Relaxed point defects in Zr3Co4Si4 (Immm)

Each is one defect in a periodic cell, named by the atoms that it adds and removes. Nearby atoms may have rearranged, and its site needn't be the most stable one. Unless it was free, the lattice is the bulk crystal's, which may come from another functional.

One Zr vacancy (Co32Si32Zr23), relaxed in LDA:
87
Lattice="0 -6.3452 7.4508 0 0 -14.9016 12.4934 0 0" pbc="T T T"
Zr 1.616 0 -14.875
Zr 10.877 0 -14.875
Si 0 -1.243 -13.039
Si 3.734 0 -13.039
Si 8.76 0 -13.039
Si 6.247 -1.818 -11.251
Zr 0 -3.17 -11.176
Si 2.696 -3.172 -11.172
Si 9.797 -3.172 -11.172
Zr 1.616 0 -11.203
Zr 10.877 0 -11.203
Co 4.036 -1.263 -11.141
Co 8.458 -1.263 -11.141
Co 2.196 -4.433 -9.322
Co 10.298 -4.433 -9.322
Zr 4.671 -3.173 -9.314
Zr 7.822 -3.173 -9.314
Co 2.196 -1.912 -9.305
Co 10.298 -1.912 -9.305
Si 0 -1.234 -9.324
Si 3.544 0 -9.293
Si 8.949 0 -9.293
Zr 6.247 0 -9.237
Co 4.036 -5.082 -7.486
Co 8.458 -5.082 -7.486
Zr 0 -3.175 -7.451
Si 2.696 -3.173 -7.455
Si 9.797 -3.173 -7.455
Si 6.247 -4.527 -7.376
Si 6.247 -1.977 -7.43
Co 4.052 -1.268 -7.446
Co 8.441 -1.268 -7.446
Zr 1.589 0 -7.445
Zr 10.905 0 -7.445
Si 0 -5.102 -5.588
Co 2.224 -4.456 -5.588
Co 10.27 -4.456 -5.588
Zr 4.651 -3.227 -5.588
Zr 7.842 -3.227 -5.588
Co 2.21 -1.915 -5.588
Co 10.283 -1.915 -5.588
Si 0 -1.251 -5.588
Si 3.556 0 -5.588
Zr 6.247 0 -5.588
Si 8.937 0 -5.588
Si 6.247 -4.527 -3.801
Co 4.036 -5.082 -3.69
Co 8.458 -5.082 -3.69
Zr 0 -3.175 -3.726
Si 2.696 -3.173 -3.721
Si 9.797 -3.173 -3.721
Si 6.247 -1.977 -3.746
Co 4.052 -1.268 -3.73
Co 8.441 -1.268 -3.73
Zr 1.589 0 -3.731
Zr 10.905 0 -3.731
Si 0 -5.111 -1.873
Co 2.196 -4.433 -1.854
Co 10.298 -4.433 -1.854
Zr 4.671 -3.173 -1.863
Zr 7.822 -3.173 -1.863
Co 2.196 -1.912 -1.871
Co 10.298 -1.912 -1.871
Si 0 -1.234 -1.853
Si 3.544 0 -1.883
Zr 6.247 0 -1.939
Si 8.949 0 -1.883
Co 4.052 -5.077 0.005
Co 8.441 -5.077 0.005
Si 6.247 -4.368 0.021
Zr 0 -3.17 0
Si 2.696 -3.172 -0.004
Si 9.797 -3.172 -0.004
Co 4.036 -1.263 -0.035
Co 8.458 -1.263 -0.035
Si 6.247 -1.818 0.075
Si 0 -5.094 1.863
Co 2.21 -4.43 1.863
Co 10.283 -4.43 1.863
Zr 4.651 -3.118 1.863
Zr 7.842 -3.118 1.863
Co 2.224 -1.89 1.863
Co 10.27 -1.89 1.863
Co 4.052 -5.077 3.721
Co 8.441 -5.077 3.721
Si 6.247 -4.368 3.705
Si 0 -5.111 5.598

One Co vacancy (Co31Si32Zr24), relaxed in LDA:
87
Lattice="0 -6.3452 7.4508 0 0 -14.9016 12.4934 0 0" pbc="T T T"
Si 0.022 -1.218 -13.063
Zr 6.28 -0.024 -13.003
Si 8.956 -0.003 -13.04
Si 2.686 -3.141 -11.2
Si 6.242 -1.949 -11.158
Co 8.44 -1.268 -11.181
Zr 1.601 -0.007 -11.176
Zr 10.899 -0.007 -11.175
Co 4.055 -1.272 -11.142
Co 2.169 -4.414 -9.369
Co 10.289 -4.432 -9.319
Zr 4.631 -3.214 -9.319
Zr 7.843 -3.191 -9.312
Co 2.194 -1.91 -9.302
Co 10.285 -1.908 -9.316
Si 12.489 -1.249 -9.318
Zr 6.242 -0.017 -9.303
Si 8.934 -0.003 -9.314
Zr 10.916 -6.329 -7.451
Zr 1.644 -6.24 -7.451
Co 8.474 -5.082 -7.451
Si 6.269 -4.455 -7.451
Si 2.645 -3.236 -7.451
Si 9.799 -3.167 -7.451
Zr 12.473 -3.167 -7.451
Si 6.236 -1.971 -7.451
Co 4.02 -1.339 -7.451
Co 8.44 -1.268 -7.451
Zr 1.59 -0.007 -7.451
Zr 10.894 -0.003 -7.451
Si 3.575 -6.326 -5.596
Si 12.481 -5.087 -5.568
Co 10.289 -4.432 -5.583
Zr 4.631 -3.214 -5.582
Zr 7.843 -3.191 -5.589
Co 2.194 -1.91 -5.599
Co 10.285 -1.908 -5.585
Si 12.489 -1.249 -5.583
Zr 6.242 -0.017 -5.599
Si 8.934 -0.003 -5.587
Co 2.169 -4.414 -5.532
Co 4.037 -5.072 -3.753
Co 4.055 -1.272 -3.759
Co 8.452 -5.081 -3.722
Si 6.25 -4.425 -3.713
Si 9.796 -3.169 -3.72
Zr 12.484 -3.161 -3.692
Si 2.686 -3.141 -3.701
Si 6.242 -1.949 -3.744
Co 8.44 -1.268 -3.721
Zr 1.601 -0.007 -3.726
Zr 10.899 -0.007 -3.727
Si 3.555 -6.344 -1.857
Si 0.002 -5.104 -1.858
Co 2.208 -4.437 -1.858
Co 10.292 -4.439 -1.864
Zr 4.66 -3.171 -1.861
Zr 7.842 -3.172 -1.855
Co 10.308 -1.908 -1.859
Zr 6.28 -0.024 -1.899
Si 8.956 -0.003 -1.862
Co 2.22 -1.89 -1.849
Si 0.022 -1.218 -1.839
Co 4.043 -5.098 0
Co 8.448 -5.081 0
Si 6.244 -4.421 0
Zr 0.012 -3.164 0
Si 2.701 -3.162 0
Si 9.811 -3.179 0
Si 6.239 -1.904 0
Co 8.461 -1.269 0
Co 4.039 -1.207 0
Co 2.22 -1.89 1.849
Si 3.555 -6.344 1.857
Si 0.002 -5.104 1.858
Co 2.208 -4.437 1.858
Co 10.292 -4.439 1.864
Zr 4.66 -3.171 1.861
Zr 7.842 -3.172 1.855
Co 10.308 -1.908 1.859
Co 8.452 -5.081 3.722
Si 6.25 -4.425 3.713
Si 9.796 -3.169 3.72
Zr 12.484 -3.161 3.692
Co 4.037 -5.072 3.753
Si 3.575 -6.326 5.596
Si 12.481 -5.087 5.568

One Si vacancy (Co32Si31Zr24), relaxed in LDA:
87
Lattice="0 -6.3452 7.4508 0 0 -14.9016 12.4934 0 0" pbc="T T T"
Si 0 -1.243 -13.039
Si 3.577 -0.009 -13.039
Si 8.917 -0.009 -13.039
Si 6.247 -1.928 -11.179
Co 4.034 -1.267 -11.179
Co 8.46 -1.267 -11.179
Co 2.199 -4.436 -9.31
Co 10.295 -4.436 -9.31
Zr 4.653 -3.171 -9.319
Zr 7.841 -3.171 -9.319
Co 2.185 -1.909 -9.334
Co 10.308 -1.909 -9.334
Si 0 -1.225 -9.349
Si 3.532 -0.012 -9.329
Zr 6.247 -0.003 -9.307
Si 8.961 -0.012 -9.329
Co 4.059 -5.086 -7.463
Co 8.434 -5.086 -7.463
Si 6.247 -4.416 -7.455
Si 2.689 -3.173 -7.466
Si 9.804 -3.173 -7.466
Co 4.034 -1.272 -7.455
Co 8.459 -1.272 -7.455
Zr 1.576 -6.284 -7.375
Zr 10.918 -6.284 -7.375
Zr 0 -3.147 -7.445
Si 6.247 -1.932 -7.449
Zr 6.247 -6.344 -5.588
Co 2.283 -4.435 -5.588
Co 10.21 -4.435 -5.588
Zr 4.647 -3.181 -5.588
Zr 7.846 -3.181 -5.588
Co 2.166 -1.949 -5.588
Co 10.327 -1.949 -5.588
Si 0 -1.231 -5.588
Si 3.542 -0.015 -5.588
Zr 6.247 -0.005 -5.588
Si 8.951 -0.015 -5.588
Zr 1.576 -6.284 -3.801
Zr 10.918 -6.284 -3.801
Co 4.059 -5.086 -3.713
Co 8.434 -5.086 -3.713
Si 6.247 -4.416 -3.721
Si 2.689 -3.173 -3.71
Si 9.804 -3.173 -3.71
Zr 0 -3.147 -3.731
Si 6.247 -1.932 -3.727
Co 4.034 -1.272 -3.721
Co 8.459 -1.272 -3.721
Si 0 -5.092 -1.89
Co 2.199 -4.436 -1.866
Co 10.295 -4.436 -1.866
Zr 4.653 -3.171 -1.857
Zr 7.841 -3.171 -1.857
Zr 6.247 -0.003 -1.869
Co 2.185 -1.909 -1.842
Co 10.308 -1.909 -1.842
Si 0 -1.225 -1.828
Si 3.532 -0.012 -1.847
Si 8.961 -0.012 -1.847
Zr 1.586 -6.344 -0.013
Zr 10.907 -6.344 -0.013
Co 4.04 -5.092 -0.006
Co 8.453 -5.092 -0.006
Si 6.247 -4.423 -0.001
Zr 0 -3.169 0.018
Si 2.69 -3.187 0.002
Si 9.803 -3.187 0.002
Si 6.247 -1.928 0.003
Co 4.034 -1.267 0.003
Co 8.46 -1.267 0.003
Si 0 -5.109 1.863
Co 2.201 -4.444 1.863
Co 10.293 -4.444 1.863
Zr 4.653 -3.184 1.863
Zr 7.84 -3.184 1.863
Co 2.213 -1.905 1.863
Co 10.281 -1.905 1.863
Zr 1.586 -6.344 3.739
Zr 10.907 -6.344 3.739
Co 4.04 -5.092 3.731
Co 8.453 -5.092 3.731
Si 6.247 -4.423 3.726
Zr 0 -3.169 3.707
Si 2.69 -3.187 3.723
Si 9.803 -3.187 3.723
Si 0 -5.092 5.615
